Relaxed point defects in RbLa4Sb3S2 (R3m)

Each is one defect in a periodic cell, named by the atoms that it adds and removes. Nearby atoms may have rearranged, and its site needn't be the most stable one. Unless it was free, the lattice is the bulk crystal's, which may come from another functional.

La in place of one S atom (La29Rb7S13Sb21, charge +1), relaxed in r2SCAN+rVV10:
70
Lattice="-8.9741 -7.7718 0 2.2435 -11.6578 0 0 -2.5906 19.1576" pbc="T T T"
Rb -4.331 -15.458 0.118
Rb -6.698 -11.691 0.138
Rb -2.234 -11.635 0.136
Rb -4.511 -7.786 0.131
Rb -0.126 -7.676 0.121
Rb -2.238 -3.882 0.134
Rb 0.026 -0.19 0.121
S -6.727 -16.84 2.202
S 0.006 -12.959 2.346
S -6.724 -9.085 2.348
S -2.249 -9.063 2.339
S -4.48 -5.183 2.344
S 0.005 -5.181 2.344
S -4.469 -12.954 2.354
La -6.726 -14.261 3.72
La 0.009 -10.363 3.715
La -6.739 -6.478 3.714
La -2.245 -6.479 3.744
La -2.232 -14.253 3.755
La -4.488 -10.366 3.757
La 0.007 -2.602 3.756
Sb -6.731 -19.425 5.696
Sb -4.491 -15.55 5.706
Sb -6.726 -11.674 5.712
Sb -2.231 -11.654 5.704
Sb -4.495 -7.757 5.695
Sb -0.004 -7.782 5.692
Sb -2.234 -3.898 5.71
La -6.751 -16.834 7.617
La -0.001 -12.973 7.625
La -4.474 -12.948 7.642
La -6.716 -9.069 7.622
La -2.261 -9.066 7.628
La -4.475 -5.176 7.639
La 0.001 -5.202 7.638
Sb -4.509 -18.098 9.542
Sb -6.729 -14.254 9.586
Sb -2.238 -14.251 9.595
Sb -4.492 -10.351 9.596
Sb -0.023 -10.399 9.556
Sb -2.243 -6.484 9.594
Sb 0.027 -2.598 9.555
La -6.725 -19.43 11.416
La -4.495 -15.526 11.531
La -6.715 -11.672 11.52
La -2.272 -11.666 11.522
La -0.008 -7.845 11.475
La -4.557 -7.71 11.461
La -2.194 -3.863 11.479
Sb -2.145 -16.73 13.396
Sb -2.428 -9.009 13.377
Sb 0.042 -5.345 13.356
Sb -6.734 -16.944 13.516
Sb -4.49 -12.947 13.493
Sb 0.081 -12.921 13.511
Sb -6.8 -9.021 13.519
La -0.389 -10.107 15.32
La 0.026 -3.047 15.329
La -4.131 -17.918 15.374
La -6.747 -19.466 15.497
La -6.673 -14.359 15.478
La -2.169 -14.129 15.477
La -4.625 -10.339 15.491
La -2.245 -6.446 15.455
S -0.039 -15.575 16.904
S -4.373 -15.456 16.89
S -6.712 -11.804 16.914
S -2.323 -11.583 16.892
S -4.397 -7.763 16.9
S -0.041 -7.695 16.894

La in place of one S atom (La29Rb7S13Sb21, charge +3, atomic moments summing to 1 μB), loosely relaxed in r2SCAN+rVV10:
70
Lattice="-8.9741 -7.7718 0 2.2435 -11.6578 0 0 -2.5906 19.1576" pbc="T T T"
Rb -4.333 -15.466 0.165
Rb -6.7 -11.679 0.165
Rb -2.237 -11.644 0.164
Rb -4.501 -7.79 0.16
Rb -0.142 -7.67 0.169
Rb -2.237 -3.886 0.154
Rb 0.019 -0.194 0.172
S -6.731 -16.842 2.233
S -4.469 -12.96 2.363
S 0.005 -12.969 2.36
S -6.725 -9.084 2.364
S -2.248 -9.07 2.351
S -4.483 -5.182 2.351
S 0.005 -5.182 2.357
La -6.725 -14.259 3.725
La 0.007 -10.363 3.722
La -6.739 -6.47 3.722
La -2.25 -6.476 3.744
La -2.233 -14.252 3.763
La -4.482 -10.366 3.755
La 0.007 -2.599 3.761
Sb -6.732 -19.424 5.697
Sb -4.499 -15.546 5.713
Sb -6.723 -11.672 5.721
Sb -2.239 -11.66 5.721
Sb -4.491 -7.759 5.705
Sb -0.007 -7.777 5.696
Sb -2.23 -3.904 5.721
La -6.756 -16.833 7.589
La -4.482 -12.958 7.624
La 0.005 -12.967 7.594
La -6.722 -9.055 7.591
La -2.253 -9.069 7.602
La -4.49 -5.164 7.602
La 0.015 -5.195 7.606
Sb -4.519 -18.088 9.549
Sb 0.049 -2.592 9.549
Sb -6.735 -14.262 9.604
Sb -2.227 -14.251 9.603
Sb -4.498 -10.351 9.595
Sb -0.026 -10.41 9.552
Sb -2.249 -6.475 9.581
La -6.738 -19.432 11.389
La -0.02 -7.859 11.42
La -4.562 -7.706 11.413
La -2.157 -3.85 11.433
La -4.485 -15.509 11.503
La -6.713 -11.673 11.499
La -2.277 -11.666 11.497
Sb -2.099 -16.717 13.37
Sb -2.453 -8.992 13.366
Sb 0.028 -5.383 13.354
Sb -4.49 -12.944 13.492
Sb -6.728 -16.964 13.551
Sb 0.089 -12.905 13.552
Sb -6.824 -9.006 13.569
La -4.044 -17.862 15.343
La -0.466 -10.062 15.296
La 0.032 -3.134 15.319
La -6.645 -14.365 15.483
La -2.183 -14.124 15.483
La -4.619 -10.363 15.501
La -2.255 -6.456 15.465
La -6.762 -19.473 15.575
S -0.014 -15.556 16.874
S -4.377 -15.483 16.885
S -6.725 -11.79 16.894
S -2.298 -11.579 16.874
S -4.428 -7.762 16.876
S -0.029 -7.709 16.861

La in place of one S atom (La29Rb7S13Sb21, charge +5), loosely relaxed in r2SCAN+rVV10:
70
Lattice="-8.9741 -7.7718 0 2.2435 -11.6578 0 0 -2.5906 19.1576" pbc="T T T"
Rb -4.328 -15.451 0.228
Rb -6.708 -11.671 0.212
Rb -2.239 -11.647 0.213
Rb -4.501 -7.785 0.212
Rb -0.152 -7.677 0.23
Rb -2.239 -3.887 0.204
Rb -0.005 -0.184 0.238
S -6.731 -16.84 2.257
S -4.474 -12.953 2.394
S -0.001 -12.969 2.389
S -6.727 -9.077 2.391
S -2.248 -9.071 2.382
S -4.486 -5.179 2.38
S 0.004 -5.175 2.383
La -6.729 -14.256 3.739
La 0.01 -10.36 3.738
La -6.742 -6.465 3.739
La -2.235 -14.246 3.778
La -4.482 -10.359 3.766
La -2.249 -6.472 3.752
La 0.007 -2.592 3.774
Sb -6.733 -19.419 5.726
Sb -4.502 -15.542 5.738
Sb -6.723 -11.668 5.743
Sb -2.241 -11.655 5.748
Sb -4.488 -7.752 5.729
Sb -0.013 -7.775 5.72
Sb -2.229 -3.901 5.744
La -6.759 -16.83 7.586
La -4.486 -12.956 7.617
La 0.01 -12.964 7.589
La -2.252 -9.067 7.599
La -6.72 -9.045 7.584
La -4.489 -5.158 7.596
La 0.018 -5.189 7.604
Sb -4.517 -18.08 9.57
Sb -6.739 -14.269 9.626
Sb -2.227 -14.247 9.622
Sb -4.497 -10.352 9.614
Sb -0.033 -10.418 9.573
Sb -2.25 -6.476 9.599
Sb 0.065 -2.585 9.565
La -6.733 -19.42 11.37
La -0.034 -7.876 11.394
La -4.556 -7.705 11.384
La -2.138 -3.845 11.383
La -4.475 -15.497 11.483
La -6.699 -11.695 11.478
La -2.299 -11.67 11.482
Sb -2.051 -16.715 13.344
Sb 0.012 -5.394 13.345
Sb -2.465 -9.001 13.375
Sb -4.489 -12.957 13.522
Sb -6.73 -16.945 13.606
Sb 0.086 -12.906 13.595
Sb -6.826 -9.024 13.612
La -6.737 -19.463 15.339
La -3.922 -17.78 15.347
La -0.557 -10.02 15.358
La 0.013 -3.28 15.371
La -6.632 -14.353 15.528
La -2.199 -14.118 15.535
La -4.617 -10.386 15.539
La -2.254 -6.476 15.501
S -0.033 -15.575 16.888
S -4.394 -15.498 16.915
S -6.741 -11.759 16.926
S -2.311 -11.587 16.903
S -4.467 -7.768 16.88
S -0.013 -7.723 16.882

La in place of one S atom (La29Rb7S13Sb21, charge -1), loosely relaxed in r2SCAN+rVV10:
70
Lattice="-8.9741 -7.7718 0 2.2435 -11.6578 0 0 -2.5906 19.1576" pbc="T T T"
Rb -4.345 -15.437 0.133
Rb -6.707 -11.675 0.135
Rb -2.236 -11.625 0.14
Rb -4.516 -7.785 0.135
Rb -0.147 -7.665 0.121
Rb -2.249 -3.883 0.129
Rb -0.006 -0.183 0.113
S -6.728 -16.831 2.197
S -4.468 -12.942 2.333
S 0.01 -12.948 2.328
S -6.734 -9.065 2.329
S -2.243 -9.048 2.326
S -4.487 -5.162 2.324
S 0.007 -5.17 2.33
La -6.723 -14.267 3.742
La 0.004 -10.374 3.74
La -6.734 -6.48 3.741
La -2.23 -14.257 3.776
La -4.484 -10.372 3.767
La -2.25 -6.482 3.757
La 0.007 -2.611 3.776
Sb -6.728 -19.418 5.688
Sb -4.491 -15.539 5.697
Sb -6.719 -11.665 5.705
Sb -2.242 -11.654 5.71
Sb -4.489 -7.755 5.692
Sb -0.002 -7.769 5.683
Sb -2.232 -3.895 5.704
La -6.751 -16.839 7.629
La 0.009 -12.976 7.631
La -6.718 -9.062 7.626
La -2.25 -9.072 7.637
La -4.482 -5.176 7.646
La 0.014 -5.203 7.649
La -4.487 -12.971 7.664
Sb -4.5 -18.098 9.544
Sb -0.023 -10.403 9.543
Sb -6.739 -14.262 9.596
Sb -2.226 -14.25 9.59
Sb -4.491 -10.356 9.589
Sb -2.241 -6.481 9.572
Sb 0.048 -2.591 9.552
La -6.728 -19.42 11.404
La -4.484 -15.512 11.515
La -6.713 -11.674 11.515
La -2.27 -11.661 11.511
La -0.014 -7.854 11.472
La -4.53 -7.717 11.46
La -2.17 -3.853 11.461
Sb -2.118 -16.72 13.379
Sb -2.416 -9.038 13.401
Sb 0.033 -5.375 13.369
Sb -6.717 -16.954 13.519
Sb -4.484 -12.954 13.494
Sb 0.098 -12.913 13.493
Sb -6.82 -9.029 13.533
La -4.106 -17.866 15.341
La -0.339 -10.15 15.337
La -0.017 -3.04 15.318
La -2.236 -6.469 15.428
La -6.672 -14.356 15.462
La -2.147 -14.113 15.464
La -4.623 -10.347 15.465
La -6.745 -19.512 15.553
S -0.088 -15.623 16.92
S -4.363 -15.451 16.905
S -6.721 -11.799 16.921
S -2.368 -11.589 16.898
S -4.445 -7.772 16.907
S -0.04 -7.683 16.91

La in place of one S atom (La29Rb7S13Sb21, charge +2, atomic moments summing to 1.3 μB), loosely relaxed in r2SCAN+rVV10:
70
Lattice="-8.9741 -7.7718 0 2.2435 -11.6578 0 0 -2.5906 19.1576" pbc="T T T"
Rb -4.417 -15.512 0.136
Rb -4.502 -7.783 0.15
Rb -0.056 -7.736 0.138
Rb -2.24 -3.89 0.144
Rb 0.001 -0.082 0.137
Rb -6.715 -11.681 0.153
Rb -2.23 -11.649 0.153
S -6.729 -16.843 2.312
S -2.244 -9.07 2.345
S -4.488 -5.183 2.348
S -4.478 -12.962 2.356
S 0.005 -12.961 2.354
S -6.728 -9.075 2.354
S 0.008 -5.185 2.351
La -6.729 -14.256 3.735
La -2.236 -14.251 3.746
La -4.482 -10.364 3.743
La 0.003 -10.364 3.732
La -6.736 -6.472 3.735
La -2.245 -6.476 3.73
La 0.006 -2.595 3.746
Sb -6.733 -19.429 5.703
Sb -4.496 -15.541 5.717
Sb -6.723 -11.663 5.717
Sb -2.243 -11.661 5.72
Sb -4.482 -7.763 5.708
Sb -0.012 -7.772 5.703
Sb -2.233 -3.898 5.714
La -6.756 -16.835 7.602
La -4.482 -12.956 7.634
La 0.006 -12.963 7.607
La -6.724 -9.054 7.599
La -2.247 -9.069 7.614
La -4.487 -5.162 7.611
La 0.012 -5.187 7.616
Sb -4.505 -18.095 9.55
Sb -6.737 -14.262 9.595
Sb -2.228 -14.249 9.593
Sb -0.025 -10.398 9.559
Sb -4.497 -10.35 9.585
Sb -2.247 -6.471 9.576
Sb 0.045 -2.589 9.552
La -6.731 -19.427 11.392
La -4.538 -7.72 11.442
La -4.484 -15.512 11.509
La -6.71 -11.674 11.507
La -2.273 -11.666 11.505
La -0.021 -7.842 11.454
La -2.167 -3.85 11.451
Sb -2.128 -16.732 13.372
Sb -2.409 -9.02 13.389
Sb 0.032 -5.335 13.375
Sb -6.731 -16.915 13.509
Sb -4.49 -12.949 13.48
Sb 0.055 -12.922 13.509
Sb -6.782 -9.037 13.517
La -6.735 -19.463 15.403
La -4.064 -17.87 15.4
La -0.419 -10.104 15.391
La -2.247 -6.463 15.443
La 0.02 -3.088 15.415
La -6.654 -14.358 15.479
La -2.182 -14.133 15.477
La -4.614 -10.36 15.485
S -0.061 -15.614 16.881
S -4.373 -15.464 16.889
S -6.707 -11.805 16.903
S -2.355 -11.599 16.879
S -4.407 -7.771 16.875
S -0.038 -7.688 16.869

La in place of one S atom (La29Rb7S13Sb21, charge +4, atomic moments summing to 0.5 μB), loosely relaxed in r2SCAN+rVV10:
70
Lattice="-8.9741 -7.7718 0 2.2435 -11.6578 0 0 -2.5906 19.1576" pbc="T T T"
Rb -4.341 -15.445 0.204
Rb -6.704 -11.672 0.194
Rb -2.237 -11.645 0.203
Rb -4.498 -7.787 0.193
Rb -0.134 -7.669 0.206
Rb -2.247 -3.883 0.185
Rb -0.002 -0.193 0.219
S -6.73 -16.841 2.254
S -4.476 -12.955 2.388
S 0 -12.971 2.383
S -6.727 -9.081 2.384
S -2.247 -9.068 2.373
S -4.486 -5.181 2.37
S 0.004 -5.177 2.377
La -6.73 -14.256 3.744
La 0.006 -10.362 3.736
La -6.74 -6.468 3.739
La -2.238 -14.25 3.774
La -4.481 -10.361 3.768
La -2.251 -6.471 3.756
La 0.006 -2.595 3.776
Sb -6.73 -19.419 5.719
Sb -4.502 -15.545 5.734
Sb -6.724 -11.667 5.74
Sb -2.239 -11.66 5.741
Sb -4.49 -7.757 5.723
Sb -0.01 -7.777 5.714
Sb -2.232 -3.899 5.741
La -6.763 -16.831 7.599
La -4.487 -12.956 7.631
La 0.01 -12.964 7.602
La -2.25 -9.068 7.606
La -6.719 -9.046 7.599
La -4.49 -5.166 7.607
La 0.018 -5.195 7.613
Sb -4.516 -18.076 9.573
Sb -6.738 -14.267 9.624
Sb -2.23 -14.251 9.617
Sb -0.034 -10.425 9.568
Sb -4.494 -10.348 9.616
Sb -2.245 -6.477 9.595
Sb 0.059 -2.588 9.564
La -6.73 -19.427 11.381
La -0.027 -7.889 11.404
La -4.555 -7.703 11.411
La -2.149 -3.852 11.41
La -4.483 -15.491 11.517
La -6.708 -11.684 11.494
La -2.291 -11.67 11.502
Sb 0.011 -5.423 13.34
Sb -2.077 -16.701 13.368
Sb -2.444 -9 13.389
Sb -4.5 -12.947 13.52
Sb -6.732 -16.973 13.576
Sb 0.09 -12.895 13.588
Sb -6.811 -9.019 13.607
La -3.995 -17.803 15.35
La 0.029 -3.233 15.302
La -0.501 -10.029 15.374
La -6.748 -19.491 15.474
La -6.639 -14.374 15.525
La -2.191 -14.121 15.511
La -4.611 -10.383 15.523
La -2.265 -6.462 15.488
S -0.013 -15.559 16.876
S -4.369 -15.469 16.912
S -6.741 -11.762 16.912
S -2.294 -11.584 16.901
S -4.481 -7.761 16.88
S -0.039 -7.684 16.889

La in place of one Sb atom (La29Rb7S14Sb20, charge +2), relaxed in r2SCAN+rVV10:
70
Lattice="-8.9741 -7.7718 0 2.2435 -11.6578 0 0 -2.5906 19.1576" pbc="T T T"
Rb -4.515 -15.637 0.12
Rb -2.199 -11.69 0.138
Rb 0.018 -7.802 0.128
Rb -2.27 -3.869 0.142
Rb 2.144 -11.636 0.182
Rb -4.402 -7.74 0.19
Rb -6.73 -11.82 0.298
S -6.739 -16.858 2.32
S -4.469 -13.009 2.294
S -0.01 -12.984 2.34
S -6.733 -9.116 2.304
S -2.222 -9.11 2.322
S -4.488 -5.202 2.327
S -0.018 -5.227 2.303
La -2.241 -14.301 3.746
La -4.485 -10.418 3.738
La -6.734 -6.53 3.729
La -2.247 -6.526 3.745
La 0.001 -2.637 3.748
La -6.732 -14.301 3.752
La -0.002 -10.403 3.757
Sb -6.727 -19.47 5.692
Sb -4.497 -15.589 5.696
Sb -6.727 -11.699 5.693
Sb -2.244 -11.702 5.698
Sb -4.497 -7.819 5.681
Sb -0.002 -7.793 5.715
Sb -2.239 -3.926 5.696
La -6.738 -16.901 7.619
La -4.475 -13.009 7.62
La 0.015 -13.008 7.611
La -6.737 -9.129 7.616
La -2.257 -9.123 7.594
La -4.492 -5.244 7.588
La 0.006 -5.206 7.632
Sb -2.257 -6.499 9.54
Sb -4.493 -18.192 9.554
Sb -6.717 -14.287 9.568
Sb -2.2 -14.302 9.561
Sb -4.481 -10.401 9.557
Sb -0.036 -10.421 9.569
Sb -0.004 -2.58 9.61
La -4.386 -15.593 11.344
La -0.076 -7.79 11.332
La -6.745 -19.411 11.486
La -6.72 -11.691 11.451
La -2.288 -11.713 11.472
La -4.492 -7.822 11.457
La -2.204 -3.954 11.496
Sb -2.269 -16.896 13.431
Sb -0.055 -12.995 13.418
Sb -6.748 -9.089 13.408
Sb -2.16 -9.092 13.408
Sb -4.669 -13.091 13.533
Sb 0.204 -5.289 13.524
La -6.729 -15.662 14.076
La -4.419 -10.248 15.345
La -2.308 -14.357 15.361
La -2.14 -6.462 15.351
La -0.079 -2.447 15.377
La -4.298 -18.341 15.473
La -0.215 -10.566 15.47
La -6.723 -13.4 16.091
S -4.847 -15.62 16.495
S 0.356 -7.817 16.491
S -6.769 -19.287 16.689
S 0.001 -15.57 16.791
S -2.35 -11.762 16.833
S -4.334 -7.748 16.836
S -6.734 -10.915 17.099

La in place of one Sb atom (La29Rb7S14Sb20, charge +4, atomic moments summing to 0.7 μB), loosely relaxed in r2SCAN+rVV10:
70
Lattice="-8.9741 -7.7718 0 2.2435 -11.6578 0 0 -2.5906 19.1576" pbc="T T T"
Rb -6.756 -11.722 0.093
Rb -2.22 -11.712 0.07
Rb -4.488 -7.883 0.113
Rb -0.016 -7.827 0.082
Rb -2.224 -3.961 0.092
Rb -0.004 -0.09 0.09
Rb -4.49 -15.663 0.171
S -6.725 -16.945 2.312
S 0.004 -13.052 2.31
S -4.491 -13.047 2.308
S -6.733 -9.172 2.332
S -2.234 -9.165 2.321
S -4.494 -5.287 2.326
S -0.009 -5.269 2.331
La -2.249 -14.34 3.643
La -6.739 -14.349 3.667
La -4.477 -10.454 3.671
La 0.025 -10.46 3.66
La -6.734 -6.591 3.696
La -2.254 -6.582 3.671
La -0.005 -2.674 3.681
Sb -6.75 -19.5 5.721
Sb -4.491 -15.662 5.664
Sb -6.733 -11.756 5.66
Sb -2.182 -11.742 5.655
Sb -4.482 -7.873 5.688
Sb -0.014 -7.901 5.678
Sb -2.284 -3.955 5.652
La -4.376 -13.02 7.379
La -0.104 -5.247 7.383
La -6.733 -16.925 7.572
La 0.019 -13.062 7.615
La -6.725 -9.162 7.581
La -2.262 -9.16 7.602
La -4.498 -5.277 7.59
Sb -4.488 -18.19 9.549
Sb -2.361 -14.311 9.538
Sb 0.006 -10.43 9.54
Sb -2.119 -6.544 9.544
Sb -4.66 -10.584 9.601
Sb 0.147 -2.818 9.601
La -6.72 -13.182 10.402
La -6.754 -19.37 11.51
La -2.288 -11.736 11.472
La -4.438 -7.726 11.486
La -2.218 -3.9 11.482
La -4.339 -15.741 11.632
La -0.155 -7.984 11.618
La -6.738 -10.851 12.1
Sb 0.112 -5.157 13.249
Sb -4.629 -12.93 13.262
Sb -6.719 -16.776 13.444
Sb 0.015 -12.917 13.392
Sb -2.175 -16.826 13.488
Sb -2.336 -9.098 13.457
Sb -6.708 -8.5 13.743
La -6.759 -14.135 15.416
La -2.221 -14.143 15.392
La -0.009 -10.303 15.444
La -2.195 -6.425 15.444
La -4.51 -10.229 15.54
La -0.022 -2.427 15.485
La -4.475 -17.833 15.707
S 0.001 -15.473 16.741
S -2.266 -11.587 16.766
S -6.77 -11.549 16.789
S 0.015 -7.71 16.785
S -6.743 -19.313 16.863
S -4.483 -15.244 16.863
S -4.436 -7.65 16.862

La in place of one Sb atom (La29Rb7S14Sb20, charge +6), loosely relaxed in r2SCAN+rVV10:
70
Lattice="-8.9741 -7.7718 0 2.2435 -11.6578 0 0 -2.5906 19.1576" pbc="T T T"
Rb -4.496 -15.553 0.125
Rb -6.724 -11.663 0.11
Rb -2.234 -11.661 0.078
Rb 2.237 -11.663 0.078
Rb -4.469 -7.784 0.132
Rb 0.016 -7.776 0.082
Rb -2.235 -3.883 0.124
S -6.715 -16.85 2.32
S -4.476 -12.961 2.322
S 0.006 -12.966 2.329
S -6.727 -9.072 2.335
S -2.217 -9.07 2.325
S -4.482 -5.186 2.338
S 0.015 -5.192 2.321
La 0.024 -10.366 3.647
La -6.718 -14.258 3.671
La -2.245 -14.249 3.655
La -4.467 -10.356 3.653
La -6.719 -6.483 3.679
La -2.23 -6.484 3.669
La 0.01 -2.603 3.65
Sb -6.74 -19.459 5.682
Sb -4.498 -15.549 5.716
Sb -6.71 -11.673 5.686
Sb -2.202 -11.663 5.671
Sb -4.471 -7.783 5.67
Sb 0.024 -7.772 5.701
Sb -2.251 -3.871 5.675
La -4.377 -12.911 7.436
La -0.068 -5.11 7.426
La -6.737 -16.956 7.461
La -6.704 -9.078 7.548
La 0.008 -12.965 7.59
La -2.231 -9.056 7.557
La -4.49 -5.205 7.554
Sb -4.514 -18.067 9.546
Sb -2.315 -14.284 9.526
Sb -4.542 -10.443 9.539
Sb 0.018 -10.308 9.541
Sb -2.102 -6.497 9.537
Sb 0.079 -2.661 9.534
La -6.801 -14.183 11.167
La -2.302 -11.762 11.433
La -4.471 -7.754 11.429
La -2.147 -3.873 11.431
La -6.787 -19.342 11.454
La -4.015 -15.821 11.726
La -6.725 -11.04 11.75
La -0.509 -8.103 11.76
Sb -6.741 -16.685 13.278
Sb -4.635 -13.014 13.271
Sb 0.108 -5.245 13.259
Sb -0.01 -12.949 13.368
Sb -1.997 -16.943 13.53
Sb -2.513 -9.231 13.558
Sb -6.742 -8.757 13.563
La -2.2 -14.235 15.425
La -0.051 -10.413 15.439
La -0.051 -2.526 15.435
La -6.752 -14.245 15.494
La -4.471 -18.006 15.574
La -4.622 -10.375 15.594
La -2.197 -6.547 15.577
S -6.735 -19.387 16.75
S 0.004 -15.553 16.758
S -4.474 -15.431 16.805
S -6.854 -11.671 16.813
S -2.292 -11.662 16.761
S -4.505 -7.755 16.843
S 0.036 -7.837 16.801

La in place of one Sb atom (La29Rb7S14Sb20, charge -2), loosely relaxed in r2SCAN+rVV10:
70
Lattice="-8.9741 -7.7718 0 2.2435 -11.6578 0 0 -2.5906 19.1576" pbc="T T T"
Rb -2.26 -11.691 0.022
Rb -8.94 -7.793 0.046
Rb 0.028 -7.721 0.038
Rb -4.453 -15.536 0.062
Rb -6.711 -11.66 0.081
Rb -4.526 -7.773 0.054
Rb -2.22 -3.936 0.068
S -6.688 -16.808 2.221
S 0.034 -12.987 2.211
S -2.294 -9.04 2.182
S -4.462 -12.946 2.278
S -6.743 -9.064 2.313
S -4.515 -5.219 2.313
S 0.034 -5.136 2.338
La -0.087 -10.316 3.4
La -6.671 -14.267 3.736
La -2.197 -14.268 3.709
La -4.502 -10.374 3.742
La -2.249 -6.492 3.735
La -6.764 -6.488 3.751
La -0.015 -2.586 3.751
Sb -4.405 -15.524 5.642
Sb -6.72 -11.653 5.683
Sb -2.13 -11.663 5.657
Sb 0.068 -7.852 5.656
Sb -4.513 -7.802 5.666
Sb -2.221 -3.959 5.661
La 0.951 -10.882 6.251
La -4.455 -12.961 7.618
La -2.266 -9.062 7.644
La -6.823 -9.025 7.626
La -4.467 -5.242 7.635
La 0.039 -5.208 7.638
La -6.484 -16.635 7.79
La -0.069 -13.225 7.791
Sb 0.067 -10.394 9.437
Sb -4.51 -10.347 9.516
Sb -4.415 -18.179 9.635
Sb -2.29 -14.329 9.612
Sb -6.691 -14.165 9.623
Sb -2.201 -6.489 9.562
Sb 0.045 -2.663 9.616
La -6.705 -19.445 11.479
La -4.482 -15.564 11.538
La -2.217 -11.655 11.458
La -6.686 -11.634 11.538
La -4.44 -7.786 11.507
La 0.038 -7.798 11.472
La -2.217 -3.914 11.521
Sb -4.439 -12.965 13.444
Sb 0.015 -12.967 13.419
Sb -2.2 -9.099 13.429
Sb 0.031 -5.221 13.436
Sb -6.717 -16.881 13.45
Sb -2.219 -16.864 13.459
Sb -6.701 -9.063 13.456
La -4.464 -18.141 15.41
La -6.698 -14.259 15.388
La -2.215 -14.258 15.387
La -4.456 -10.37 15.394
La 0.021 -10.385 15.391
La -2.218 -6.487 15.393
La 0.021 -2.598 15.383
S -6.712 -19.459 16.84
S -4.463 -15.56 16.842
S 0.03 -15.57 16.834
S -6.71 -11.683 16.826
S -2.222 -11.681 16.837
S -4.46 -7.799 16.845
S 0.031 -7.796 16.838

La in place of one Sb atom (La29Rb7S14Sb20, charge +5, atomic moments summing to 0.3 μB), loosely relaxed in r2SCAN+rVV10:
70
Lattice="-8.9741 -7.7718 0 2.2435 -11.6578 0 0 -2.5906 19.1576" pbc="T T T"
Rb -6.757 -11.734 0.096
Rb -2.22 -11.723 0.077
Rb -4.49 -7.896 0.113
Rb -0.011 -7.836 0.089
Rb -2.225 -3.975 0.097
Rb 0 -0.103 0.092
Rb -4.49 -15.675 0.181
S -6.715 -16.948 2.324
S 0.012 -13.068 2.322
S -4.505 -13.044 2.318
S -2.245 -9.177 2.333
S -4.497 -5.296 2.331
S -0.012 -5.279 2.344
S -6.729 -9.187 2.354
La -2.26 -14.342 3.634
La -6.743 -14.349 3.684
La -4.478 -10.457 3.688
La 0.027 -10.464 3.652
La -6.727 -6.593 3.708
La -2.262 -6.589 3.676
La -0.002 -2.684 3.688
Sb -6.751 -19.513 5.719
Sb -4.499 -15.659 5.664
Sb -6.731 -11.789 5.728
Sb -2.164 -11.754 5.664
Sb -4.484 -7.885 5.703
Sb -0.023 -7.907 5.683
Sb -2.3 -3.954 5.66
La -4.335 -13.031 7.365
La -0.144 -5.256 7.373
La -6.735 -16.928 7.556
La 0.035 -13.054 7.623
La -6.732 -9.163 7.574
La -2.258 -9.163 7.594
La -4.527 -5.286 7.58
Sb -2.35 -14.315 9.536
Sb -0.001 -10.409 9.535
Sb -2.141 -6.541 9.542
Sb -4.499 -18.193 9.559
Sb -4.674 -10.625 9.619
Sb 0.17 -2.851 9.618
La -6.704 -13.224 10.335
La -6.782 -19.328 11.505
La -2.267 -11.736 11.469
La -4.436 -7.719 11.482
La -2.217 -3.886 11.481
La -0.196 -7.979 11.628
La -4.291 -15.738 11.652
La -6.739 -10.825 12.114
Sb -4.652 -12.922 13.223
Sb 0.14 -5.149 13.211
Sb -6.727 -16.719 13.398
Sb 0.023 -12.914 13.389
Sb -2.343 -9.102 13.448
Sb -2.153 -16.827 13.489
Sb -6.72 -8.479 13.73
La -6.756 -14.131 15.421
La -2.211 -14.134 15.379
La -0.008 -10.297 15.431
La -2.189 -6.421 15.453
La -0.029 -2.41 15.492
La -4.513 -10.208 15.56
La -4.469 -17.811 15.725
S 0.003 -15.463 16.724
S -2.262 -11.575 16.746
S -6.74 -19.29 16.848
S -6.773 -11.54 16.771
S 0.018 -7.71 16.775
S -4.473 -15.215 16.853
S -4.432 -7.629 16.858

La in place of one Sb atom (La29Rb7S14Sb20, charge +3, atomic moments summing to 0.3 μB), loosely relaxed in r2SCAN+rVV10:
70
Lattice="-8.9741 -7.7718 0 2.2435 -11.6578 0 0 -2.5906 19.1576" pbc="T T T"
Rb -6.759 -11.71 0.097
Rb -2.216 -11.705 0.079
Rb -4.488 -7.874 0.116
Rb -0.021 -7.819 0.09
Rb -2.224 -3.954 0.1
Rb -0.007 -0.083 0.099
Rb -4.487 -15.655 0.179
S -6.727 -16.938 2.307
S -4.499 -13.044 2.305
S 0 -13.043 2.31
S -6.733 -9.157 2.319
S -2.237 -9.163 2.312
S -4.49 -5.29 2.316
S -0.004 -5.261 2.33
La -2.256 -14.35 3.649
La -6.743 -14.355 3.686
La -4.485 -10.453 3.679
La 0.026 -10.453 3.67
La -6.735 -6.584 3.706
La -2.251 -6.586 3.677
La -0.001 -2.664 3.694
Sb -6.742 -19.484 5.723
Sb -4.493 -15.652 5.665
Sb -6.737 -11.749 5.664
Sb -2.18 -11.745 5.653
Sb -4.485 -7.863 5.683
Sb -0.027 -7.901 5.681
Sb -2.282 -3.957 5.653
La -4.369 -13.017 7.391
La -0.098 -5.263 7.413
La -6.734 -16.906 7.605
La 0.033 -13.065 7.631
La -6.723 -9.163 7.592
La -2.279 -9.166 7.615
La -4.5 -5.286 7.603
Sb -4.495 -18.207 9.55
Sb -2.336 -14.312 9.531
Sb -0.001 -10.429 9.537
Sb -2.156 -6.543 9.543
Sb -4.658 -10.6 9.605
Sb 0.143 -2.822 9.603
La -6.697 -13.245 10.336
La -6.765 -19.359 11.502
La -2.273 -11.741 11.453
La -4.429 -7.725 11.473
La -2.223 -3.901 11.466
La -4.344 -15.728 11.602
La -0.146 -7.965 11.593
La -6.746 -10.848 12.07
Sb -4.635 -12.933 13.27
Sb 0.125 -5.154 13.251
Sb 0.012 -12.929 13.398
Sb -2.315 -9.106 13.446
Sb -6.712 -16.78 13.457
Sb -2.193 -16.84 13.484
Sb -6.707 -8.509 13.745
La -6.756 -14.132 15.42
La -2.231 -14.141 15.378
La -0.005 -10.305 15.435
La -2.196 -6.427 15.425
La -4.5 -10.23 15.524
La -0.026 -2.425 15.482
La -4.472 -17.829 15.7
S 0 -15.481 16.746
S -2.265 -11.59 16.776
S -6.763 -11.547 16.796
S 0.01 -7.713 16.792
S -6.74 -19.314 16.872
S -4.482 -15.252 16.875
S -4.435 -7.656 16.863
